Relaxed surfaces of CoSn8 (P-62m)

Miller indices refer to the conventional cell with roughly a = 8.1 Å, c = 4.0 Å. A slab's termination, or an adsorbate's site, needn't be the most stable one. Unless it was free, the lattice is the bulk crystal's, which may come from another functional.

A (30-31) slab (6 Co and 48 Sn atoms), relaxed in r2SCAN+rVV10 with the first 23 atoms held:
54
Lattice="8.0079 0 0 4.0039 13.8745 0 0 0 28.477" pbc="T T F"
Sn 8.924 11.35 11.608
Sn 2.172 1.738 12.236
Sn 8.008 6.363 12.236
Sn 4.004 10.987 12.236
Sn 4.92 6 12.864
Sn 2.609 8.15 13.147
Co 4.004 3.472 13.237
Sn 6.794 3.472 13.237
Sn 6.613 12.67 13.328
Sn 4.92 0.945 13.611
Sn 8.008 0.582 14.239
Sn 2.172 5.207 14.239
Sn 8.008 9.832 14.239
Sn 4.92 9.47 14.866
Sn 10.617 11.619 15.149
Co 4.004 6.942 15.24
Sn 6.794 6.942 15.24
Sn 2.609 2.264 15.33
Sn 4.92 4.414 15.613
Sn 8.008 4.052 16.241
Sn 10.18 8.676 16.241
Sn 8.008 13.301 16.241
Sn 4.92 12.939 16.869
Sn 5.917 9.418 8.41
Sn 3.866 12.948 8.497
Sn 8.7 12.789 8.746
Sn 2.71 1.165 9.166
Sn 10.547 10.273 9.167
Sn 8.777 7.852 9.404
Co 7.939 10.31 9.541
Sn 3.905 7.723 10.339
Sn 6.127 12.112 10.258
Sn 8.027 2.755 10.43
Sn 4.85 2.58 10.765
Sn 2.641 4.692 11.12
Sn 10.654 13.873 11.111
Co 7.95 13.812 11.331
Sn 6.614 9.049 11.437
Sn 6.584 1.359 17.097
Co 3.967 10.468 17.161
Sn 6.691 10.405 17.328
Sn 2.671 5.735 17.383
Sn 4.844 7.86 17.727
Sn 8.002 7.564 18.002
Sn 3.856 2.777 18.115
Sn 10.14 12.179 18.135
Co 7.899 0.12 18.98
Sn 8.747 2.669 19.007
Sn 2.496 0.159 19.241
Sn 10.638 9.3 19.286
Sn 4.715 11.484 19.77
Sn 7.973 11.381 20.022
Sn 6.132 2.116 20.102
Sn 10.416 13.224 20.996
